Relaxed point defects in YCuTe2 (P3m1)

Each is one defect in a periodic cell, named by the atoms that it adds and removes. Nearby atoms may have rearranged, and its site needn't be the most stable one. Unless it was free, the lattice is the bulk crystal's, which may come from another functional.

One Cu vacancy (Cu17Te36Y18), relaxed in r2SCAN+rVV10:
71
Lattice="-12.9689 0 0 6.4845 -11.2314 0 -19.4534 11.2314 13.7117" pbc="T T T"
Te -6.44 -8.761 1.81
Te -2.206 -8.761 1.81
Te 2.161 -8.742 1.84
Te -8.64 -4.988 1.84
Te -4.323 -4.994 1.834
Te -0.006 -4.988 1.84
Te -10.807 -1.197 1.81
Te -6.486 -1.247 1.834
Te -2.159 -1.247 1.834
Cu -6.487 -6.278 2.468
Cu -2.159 -6.278 2.468
Cu -10.807 -6.24 2.49
Cu -12.935 -2.479 2.468
Cu -8.68 -2.479 2.468
Cu -4.323 -2.496 2.48
Cu -15.099 1.269 2.468
Cu -6.516 1.269 2.468
Te -10.807 1.248 5.044
Te -10.807 -6.24 5.086
Te -6.487 -6.241 5.075
Te -2.159 -6.241 5.075
Te -12.967 -2.498 5.075
Te -8.648 -2.498 5.075
Te -4.323 -2.496 5.08
Te -15.131 1.251 5.075
Te -6.484 1.251 5.075
Y -15.127 -3.746 6.777
Y -10.807 -3.737 6.778
Y -6.488 -3.746 6.777
Y -17.292 0.004 6.777
Y -12.928 0.023 6.752
Y -8.686 0.023 6.752
Y -19.459 3.74 6.778
Y -15.125 3.74 6.778
Y -10.807 3.697 6.752
Te -10.807 -1.251 8.688
Te -19.46 -1.244 8.668
Te -15.124 -1.244 8.668
Te -21.612 2.497 8.688
Te -17.292 2.502 8.683
Te -12.972 2.497 8.688
Te -23.776 6.232 8.668
Te -19.448 6.237 8.683
Te -15.135 6.237 8.683
Cu -17.292 -2.496 9.334
Cu -12.971 -2.5 9.35
Cu -8.644 -2.5 9.35
Cu -19.449 1.249 9.35
Cu -15.135 1.249 9.35
Cu -21.612 4.996 9.35
Cu -12.972 4.996 9.35
Cu -10.807 1.248 9.35
Cu -17.292 4.992 9.387
Te -23.776 1.248 11.933
Te -19.448 1.249 11.941
Te -15.136 1.249 11.941
Te -25.941 4.996 11.941
Te -21.612 4.996 11.941
Te -28.098 8.731 11.941
Te -23.776 8.736 11.934
Te -19.455 8.731 11.941
Te -17.292 4.992 11.971
Y -21.617 0.001 13.643
Y -17.292 -0.001 13.642
Y -12.967 0.001 13.643
Y -23.776 3.741 13.643
Y -25.937 7.488 13.642
Y -21.616 7.488 13.642
Y -19.473 3.733 13.675
Y -15.111 3.733 13.675
Y -17.292 7.51 13.675
